Relaxed crystal structures

Rb2GeSe3 (C2/m), relaxed in PBE:
{"group": "C2/m", "cell": {"a": 14.34, "b": 7.257, "c": 10.357, "beta": 125.06}, "sites": [["Rb", "4i", 0.0891, 0, 0.3756], ["Rb", "4i", 0.3134, 0, 0.1793], ["Ge", "4i", 0.3809, 0, 0.8176], ["Se", "4g", 0, 0.25, 0], ["Se", "4i", 0.2026, 0, 0.7761], ["Se", "4i", 0.3872, 0, 0.5978]]}

RbLuSe2 (R-3m), relaxed in PBE:
{"group": "R-3m", "cell": {"a": 4.169, "c": 23.938}, "sites": [["Rb", "3a", 0, 0, 0], ["Lu", "3b", 0, 0, 0.5], ["Se", "6c", 0, 0, 0.2308]]}

RbSmSe2 (R-3m), relaxed in PBE:
{"group": "R-3m", "cell": {"a": 4.323, "c": 24.036}, "sites": [["Rb", "3a", 0, 0, 0], ["Sm", "3b", 0, 0, 0.5], ["Se", "6c", 0, 0, 0.233]]}

Rb2Pt3Se4 (Fmmm), relaxed in PBE:
{"group": "Fmmm", "cell": {"a": 6.708, "b": 11.463, "c": 13.689}, "sites": [["Rb", "8i", 0, 0, 0.1427], ["Pt", "4b", 0, 0, 0.5], ["Pt", "8e", 0.25, 0.25, 0], ["Se", "16m", 0, 0.3326, 0.1154]]}

Rb3TaSe4 (I-43m), relaxed in PBE:
{"group": "I-43m", "cell": {"a": 8.458}, "sites": [["Rb", "6b", 0, 0.5, 0.5], ["Ta", "2a", 0, 0, 0], ["Se", "8c", 0.1656, 0.1656, 0.1656]]}

Rb3TaSe4 (P-421c), relaxed in PBE:
{"group": "P-42_1c", "cell": {"a": 8.367, "c": 8.704}, "sites": [["Rb", "2a", 0, 0, 0], ["Rb", "4d", 0, 0.5, 0.0974], ["Ta", "2b", 0, 0, 0.5], ["Se", "8e", 0.1367, 0.1945, 0.3414]]}

RbTbSe2 (R-3m), relaxed in PBE:
{"group": "R-3m", "cell": {"a": 4.258, "c": 23.991}, "sites": [["Rb", "3a", 0, 0, 0], ["Tb", "3b", 0, 0, 0.5], ["Se", "6c", 0, 0, 0.232]]}

Rb2WSe4 (C2/m), relaxed in PBE:
{"group": "C2/m", "cell": {"a": 17.103, "b": 7.332, "c": 10.049, "beta": 113.54}, "sites": [["Rb", "4i", 0.3944, 0, 0.0805], ["Rb", "4i", 0.802, 0, 0.405], ["W", "4i", 0.1736, 0, 0.1835], ["Se", "8j", 0.1068, 0.2559, 0.2283], ["Se", "4i", 0.3172, 0, 0.3497], ["Se", "4i", 0.1625, 0, -0.0557]]}

Rb3TaSe4 (R3c), relaxed in PBE:
{"group": "R3c", "cell": {"a": 12.387, "c": 13.598}, "sites": [["Rb", "18b", 0.3191, 0.105, 0.1667], ["Ta", "6a", 0, 0, -0.0173], ["Se", "6a", 0, 0, 0.1592], ["Se", "18b", 0.212, 0.1378, -0.0731]]}

RbTa2Se4 (P-6m2), no spin, relaxed in PBE:
{"group": "P-6m2", "cell": {"a": 7.038, "c": 8.776}, "sites": [["Rb", "1d", "1/3", "2/3", 0.5], ["Rb", "1f", "2/3", "1/3", 0.5], ["Ta", "1e", "2/3", "1/3", 0], ["Ta", "3j", 0.1587, 0.8413, 0], ["Se", "2g", 0, 0, 0.1977], ["Se", "6n", 0.4989, 0.5011, 0.1851]]}

Rb2AgTaSe4 (Fddd), relaxed in PBE:
{"group": "Fddd", "origin": 2, "cell": {"a": 6.22, "b": 18.397, "c": 26.755}, "sites": [["Rb", "16g", 0.125, 0.125, 0.4765], ["Ta", "8a", 0.125, 0.125, 0.125], ["Ag", "8b", 0.125, 0.125, 0.625], ["Se", "32h", 0.3415, 0.2032, 0.178]]}

Rb2CuTaSe4 (Fddd), relaxed in PBE:
{"group": "Fddd", "origin": 2, "cell": {"a": 5.763, "b": 14.4, "c": 25.23}, "sites": [["Rb", "16g", 0.125, 0.125, 0.4463], ["Ta", "8a", 0.125, 0.125, 0.125], ["Cu", "8b", 0.125, 0.125, 0.625], ["Se", "32h", 0.8801, 0.2229, 0.1798]]}
